Relaxed structures: Fm-3m NaI(100) on P-3m1 Nd2O2Se(01-11)

8 cells of NaI(100) on 5 of Nd2O2Se(01-11), with [01-3] along [10-1-1]; the film is strained by −1.1% and −3.0% in the plane and +1.2% along its normal. The learned potential PET-MAD placed the film on the substrate, for up to three pairs of terminations. DFT then relaxed up to 6 Å on each side of the interface, with the rest of the substrate held and the rest of the film rigid, and the same atoms of each slab alone.

The interface (48 I, 48 Na, 60 Nd, 60 O and 30 Se atoms), relaxed in r2SCAN+rVV10:
246
Lattice="5.9858 7.8274 0 -13.967 7.8274 0 0 0 50.4" pbc="T T F"
O -3.993 3.271 7.062
O -0.003 3.271 7.062
O -9.979 11.098 7.062
O -5.989 11.098 7.062
O -1.998 11.098 7.062
Nd -2 2.199 7.635
Se -9.979 7.625 7.578
Se -5.988 7.625 7.578
Se -1.998 7.625 7.578
Se 1.993 7.625 7.578
Nd -11.977 10.026 7.635
Nd -7.986 10.026 7.635
Nd -3.996 10.026 7.635
Nd -0.005 10.026 7.635
Se -7.983 15.452 7.578
Nd -7.984 5.339 8.029
Nd -3.994 5.339 8.029
Nd -0.003 5.339 8.029
Nd 3.988 5.339 8.029
Nd -5.989 13.166 8.029
O -5.986 4.311 8.827
O -1.996 4.311 8.827
O 1.995 4.311 8.827
O -7.982 12.139 8.827
O -3.991 12.139 8.827
O -1.997 1.683 10.008
O -11.973 9.51 10.008
O -7.983 9.511 10.008
O -3.992 9.511 10.008
O -0.002 9.511 10.008
Nd -0.004 0.613 10.79
Nd -9.98 8.44 10.79
Nd -5.99 8.44 10.79
Nd -1.999 8.44 10.79
Nd 1.991 8.44 10.79
Se -7.983 6.133 10.961
Se -3.993 6.133 10.961
Se -0.002 6.133 10.961
Se 3.989 6.133 10.961
Se -5.988 13.96 10.961
Nd -5.987 3.806 11.145
Nd -1.997 3.806 11.145
Nd 1.994 3.806 11.145
Nd -7.983 11.633 11.145
Nd -3.992 11.633 11.145
O -3.991 2.727 11.93
O 0 2.727 11.93
O -9.976 10.554 11.93
O -5.986 10.554 11.93
O -1.995 10.554 11.93
O 0 0.127 13.219
O -9.976 7.954 13.219
O -5.986 7.954 13.219
O -1.995 7.954 13.219
O 1.995 7.954 13.219
Nd -11.972 6.903 13.985
Nd -7.981 6.903 13.985
Nd -3.991 6.903 13.985
Nd 0 6.903 13.985
Nd 3.991 6.903 13.985
Se -5.986 4.578 14.125
Se -1.995 4.578 14.125
Se 1.995 4.578 14.125
Se -7.981 12.405 14.125
Se -3.991 12.405 14.125
Nd -3.991 2.252 14.264
Nd 0 2.252 14.264
Nd -9.976 10.079 14.264
Nd -5.986 10.079 14.264
Nd -1.995 10.079 14.264
O -1.995 1.201 15.031
O -11.972 9.028 15.031
O -7.981 9.028 15.031
O -3.991 9.028 15.031
O 0 9.028 15.031
O -7.981 6.428 16.319
O -3.991 6.428 16.319
O 0 6.428 16.319
O 3.991 6.428 16.319
O -5.986 14.256 16.319
Nd -5.986 5.377 17.086
Nd -1.995 5.377 17.086
Nd 1.995 5.377 17.086
Nd -7.981 13.204 17.086
Nd -3.991 13.204 17.086
Se -3.991 3.052 17.226
Se 0 3.052 17.226
Se -9.976 10.879 17.226
Se -5.986 10.879 17.226
Se -1.995 10.879 17.226
Nd -11.972 8.554 17.365
Nd -7.981 8.554 17.365
Nd -3.991 8.554 17.365
Nd 0 8.554 17.365
Nd 3.991 8.554 17.365
O -9.976 7.502 18.132
O -5.986 7.502 18.132
O -1.995 7.502 18.132
O 1.995 7.502 18.132
O -7.981 15.33 18.132
O -5.981 4.909 19.42
O -2.005 4.913 19.435
O 1.989 4.921 19.419
O -3.975 12.736 19.417
O -7.983 12.752 19.41
Nd -9.972 11.692 20.137
Nd -5.99 11.688 20.114
Nd -3.998 3.853 20.185
Nd -0.006 3.86 20.167
Nd -1.978 11.675 20.159
Se -7.979 9.342 20.292
Se -3.989 9.345 20.285
Se 0.006 9.337 20.343
Se -11.966 9.356 20.298
Se -2.007 1.533 20.354
Nd -9.955 7.02 20.502
Nd -5.997 7.019 20.508
Nd -2.002 7.018 20.52
Nd 1.994 7.032 20.492
Nd -7.98 14.879 20.491
O 3.994 5.997 21.228
O -5.987 13.808 21.211
O -7.97 5.943 21.262
O -4.013 5.962 21.277
O 0.013 5.981 21.253
O -0.008 3.332 22.442
O -9.943 11.14 22.376
O -6.007 11.132 22.359
O -1.953 11.126 22.437
O -4.023 3.335 22.487
Nd -4.014 10.106 23.104
Nd -11.936 10.134 23.151
Nd -7.974 10.153 23.162
Nd -2.003 2.382 23.266
Nd -0.01 10.106 23.267
Nd 0.053 5.434 23.547
Nd 4.023 5.46 23.507
Nd -5.99 13.245 23.466
Se 0.027 0.081 23.58
Nd -8.006 5.367 23.579
Nd -4.025 5.445 23.59
Se -9.938 7.806 23.559
Se -6.035 7.83 23.574
Se -2.035 7.823 23.552
Se 2.012 7.846 23.697
O 2.069 4.388 24.034
O -4.031 12.174 24.014
O -7.983 12.261 24.042
O -1.979 4.516 24.128
O -6.005 4.321 24.336
Na -5.886 4.026 26.675
Na 2.045 7.728 26.728
I -2.894 2.781 26.877
Na -1.892 5.834 26.937
Na -7.79 7.874 26.928
I -6.755 10.749 26.903
I -0.835 8.933 27.048
I 0.955 4.835 27.146
I -8.834 5.009 27.13
I 5.019 6.664 27.138
I -4.737 6.835 27.102
I -10.95 8.857 27.135
Na 0.024 1.797 27.221
Na -3.782 9.8 27.322
Na -9.918 11.669 27.323
Na -5.881 13.734 27.389
Na -2.916 2.921 30.246
I -5.86 3.913 30.304
Na 1.068 4.905 30.341
I -1.898 5.864 30.304
Na -4.868 6.823 30.321
I 2.102 7.812 30.297
I -7.861 7.853 30.273
Na -10.873 8.799 30.347
Na -0.847 8.806 30.277
Na -6.866 10.744 30.312
I 0.085 1.935 30.365
Na 5.046 6.837 30.352
I -3.872 9.798 30.392
I -9.869 11.716 30.409
Na -2.814 12.735 30.351
I -5.876 13.677 30.418
Na 0.111 1.952 33.567
I -2.882 2.931 33.567
Na -5.875 3.909 33.567
I 1.108 4.888 33.567
Na -1.885 5.866 33.567
I -4.878 6.845 33.567
I 5.099 6.845 33.567
Na -7.87 7.823 33.567
Na 2.106 7.823 33.567
I -10.863 8.801 33.567
I -0.887 8.801 33.567
Na -3.88 9.78 33.567
I -6.873 10.758 33.567
Na -9.866 11.737 33.567
I -2.882 12.715 33.567
Na -5.875 13.694 33.567
I 0.111 1.952 36.795
Na -2.882 2.931 36.795
I -5.875 3.909 36.795
Na 1.108 4.888 36.795
I -1.885 5.866 36.795
Na -4.878 6.845 36.795
Na 5.099 6.845 36.795
I -7.87 7.823 36.795
I 2.106 7.823 36.795
Na -10.863 8.801 36.795
Na -0.887 8.801 36.795
I -3.88 9.78 36.795
Na -6.873 10.758 36.795
I -9.866 11.737 36.795
Na -2.882 12.715 36.795
I -5.875 13.694 36.795
Na 0.123 1.953 40.047
I -2.876 2.929 39.976
Na -5.863 3.91 40.047
I 1.114 4.886 39.976
Na -1.872 5.867 40.047
I -4.871 6.843 39.976
I 5.105 6.843 39.976
Na -7.858 7.824 40.047
Na 2.119 7.824 40.047
I -10.857 8.8 39.976
I -0.881 8.8 39.976
Na -3.867 9.78 40.047
I -6.867 10.757 39.976
Na -9.853 11.737 40.047
I -2.876 12.714 39.976
Na -5.863 13.694 40.047
Na -2.87 2.933 43.09
Na 1.121 4.89 43.09
Na -4.865 6.847 43.09
Na 5.111 6.847 43.09
Na -10.851 8.804 43.09
Na -0.875 8.804 43.09
Na -6.86 10.761 43.09
Na -2.87 12.717 43.09
I 0.122 1.953 43.291
I -5.864 3.909 43.291
I -1.873 5.866 43.291
I -7.859 7.823 43.291
I 2.118 7.823 43.291
I -3.868 9.78 43.291
I -9.854 11.737 43.291
I -5.864 13.694 43.291

The strained slab of Fm-3m NaI(100) alone (48 I and 48 Na atoms), relaxed in r2SCAN+rVV10:
96
Lattice="5.9858 7.8274 0 -13.967 7.8274 0 0 0 30.24" pbc="T T F"
I -2.863 2.936 7.029
I 1.122 4.895 7.021
I -4.864 6.842 7.021
I 5.113 6.848 7.027
I -10.85 8.806 7.021
I -0.869 8.813 7.007
I -6.859 10.761 7.014
I -2.872 12.722 7.023
Na 0.13 1.96 7.216
Na -5.858 3.901 7.221
Na -1.872 5.877 7.218
Na -7.856 7.827 7.213
Na 2.122 7.828 7.213
Na -3.86 9.784 7.21
Na -9.851 11.743 7.215
Na -5.861 13.694 7.215
Na 5.11 6.845 10.25
Na -4.865 6.851 10.248
Na -10.849 8.807 10.248
Na -0.87 8.809 10.244
Na -6.855 10.762 10.241
I 0.124 1.955 10.329
Na -2.861 2.939 10.252
I -5.868 3.916 10.33
Na 1.121 4.891 10.25
I -1.874 5.874 10.328
I -7.86 7.831 10.327
I 2.115 7.829 10.329
I -3.867 9.782 10.324
I -9.858 11.741 10.328
Na -2.871 12.722 10.252
I -5.865 13.697 10.33
Na 0.116 1.959 13.51
I -2.877 2.937 13.51
Na -5.87 3.916 13.51
I 1.113 4.894 13.51
Na -1.88 5.872 13.51
I -4.872 6.851 13.51
I 5.104 6.851 13.51
Na -7.865 7.829 13.51
Na 2.111 7.829 13.51
I -10.858 8.808 13.51
I -0.882 8.808 13.51
Na -3.875 9.786 13.51
I -6.868 10.765 13.51
Na -9.861 11.743 13.51
I -2.877 12.722 13.51
Na -5.87 13.7 13.51
I 0.116 1.959 16.737
Na -2.877 2.937 16.737
I -5.87 3.916 16.737
Na 1.113 4.894 16.737
I -1.88 5.872 16.737
Na -4.872 6.851 16.737
Na 5.104 6.851 16.737
I -7.865 7.829 16.737
I 2.111 7.829 16.737
Na -10.858 8.808 16.737
Na -0.882 8.808 16.737
I -3.875 9.786 16.737
Na -6.868 10.765 16.737
I -9.861 11.743 16.737
Na -2.877 12.722 16.737
I -5.87 13.7 16.737
I -2.871 2.936 19.918
I 1.119 4.893 19.918
I -4.866 6.849 19.918
I 5.11 6.85 19.918
I -10.852 8.806 19.918
I -0.876 8.806 19.918
I -6.862 10.763 19.918
I -2.871 12.72 19.918
Na 0.128 1.96 19.989
Na -5.857 3.916 19.989
Na -1.867 5.873 19.989
Na -7.853 7.83 19.989
Na 2.124 7.83 19.989
Na -3.862 9.787 19.989
Na -9.848 11.744 19.989
Na -5.857 13.701 19.989
Na -2.865 2.939 23.032
Na 1.126 4.896 23.032
Na -4.86 6.853 23.032
Na 5.116 6.853 23.032
Na -10.846 8.81 23.032
Na -0.87 8.81 23.032
Na -6.855 10.767 23.032
Na -2.865 12.724 23.032
I 0.127 1.959 23.234
I -5.858 3.916 23.234
I -1.868 5.873 23.234
I -7.854 7.829 23.234
I 2.123 7.83 23.234
I -3.863 9.786 23.234
I -9.849 11.743 23.234
I -5.858 13.7 23.234
